Relaxed structures: I4/m Nb5Te4(100) on Fm-3m CoSi2(110)

1 cell of Nb5Te4(100) on 2 of CoSi2(110), with [001] along [1-10]; the film is strained by +2.7% and +1.9% in the plane and −2.9% along its normal. The learned potential PET-MAD placed the film on the substrate, for up to three pairs of terminations. DFT then relaxed up to 6 Å on each side of the interface, with the rest of the substrate held and the rest of the film rigid, and the same atoms of each slab alone.

The interface (14 Co, 15 Nb, 28 Si and 12 Te atoms), relaxed in r2SCAN+rVV10:
69
Lattice="3.7533 0 0 0 10.6159 0 0 0 43.2" pbc="T T F"
Co 3.749 0.003 7.322
Co 3.749 5.311 7.322
Si 1.874 1.279 7.391
Si 1.873 4.032 7.386
Si 1.874 6.587 7.391
Si 1.873 9.34 7.386
Si 0 1.322 9.165
Co 1.876 2.656 9.191
Si 0 3.993 9.165
Si 0 6.63 9.165
Co 1.876 7.964 9.191
Si 0 9.3 9.165
Co 3.751 0.001 11.032
Co 3.751 5.309 11.032
Si 1.876 1.327 11.065
Si 1.876 3.986 11.067
Si 1.876 6.635 11.065
Si 1.876 9.294 11.067
Si 0 1.327 12.916
Co 1.877 2.654 12.916
Si 0 3.981 12.916
Si 0 6.635 12.916
Co 1.877 7.962 12.916
Si 0 9.289 12.916
Si 1.877 9.291 14.746
Co 0 0.015 14.773
Si 1.877 1.344 14.798
Si 1.877 3.97 14.815
Co 0 5.294 14.828
Si 1.877 6.612 14.782
Si 0 9.259 16.517
Si 0 1.32 16.66
Co 1.877 2.641 16.726
Si 0 3.998 16.733
Si 0 6.574 16.729
Co 1.877 7.943 16.672
Si 1.877 9.546 18.092
Si 1.877 6.57 18.506
Co 0 10.591 18.544
Si 1.877 1.419 18.608
Si 1.877 3.973 18.581
Co 0 5.253 18.672
Te 0 8.551 20.014
Nb 1.876 10.534 20.734
Nb 1.876 7.021 21.181
Te 3.753 1.608 21.944
Nb 3.752 9.163 22.704
Te 0 6.083 23.093
Nb 1.876 0.422 23.849
Nb 1.876 7.872 24.431
Te 1.876 3.118 24.629
Te 3.752 9.72 25.581
Nb 0.001 4.934 25.719
Nb 3.751 1.85 26.368
Te 1.877 6.709 26.96
Nb 1.875 3.763 27.589
Te 1.874 0.809 28.214
Nb 3.75 5.676 28.809
Nb 3.752 2.585 29.454
Te 3.753 8.438 29.651
Te 1.874 4.406 30.556
Nb 1.879 10.293 30.749
Nb 1.878 7.112 31.375
Te 0 1.416 32.109
Nb 0.005 9.06 32.476
Te 3.752 6.262 33.382
Nb 1.879 0.107 33.862
Nb 1.875 8.23 34.402
Te 0.005 9.874 35.933

The strained slab of I4/m Nb5Te4(100) alone (15 Nb and 12 Te atoms), relaxed in r2SCAN+rVV10:
27
Lattice="3.7533 0 0 0 10.6159 0 0 0 30.24" pbc="T T F"
Te 3.752 8.236 6.771
Nb 1.875 9.861 8.245
Nb 1.875 7.428 8.797
Te 3.752 1.235 9.289
Nb 3.752 9.055 10.195
Te 3.752 6.095 10.596
Nb 1.875 0.379 11.31
Nb 1.876 7.798 11.969
Te 1.875 3.063 12.124
Te 3.752 9.706 13.071
Nb 0 4.91 13.235
Nb 3.75 1.826 13.884
Te 1.876 6.685 14.475
Nb 1.875 3.739 15.104
Te 1.874 0.785 15.729
Nb 3.75 5.652 16.324
Nb 3.751 2.561 16.969
Te 3.752 8.414 17.166
Te 1.874 4.382 18.071
Nb 1.879 10.269 18.264
Nb 1.878 7.088 18.891
Te 0 1.392 19.624
Nb 0.004 9.036 19.991
Te 3.752 6.238 20.897
Nb 1.878 0.083 21.378
Nb 1.875 8.206 21.917
Te 0.004 9.85 23.448
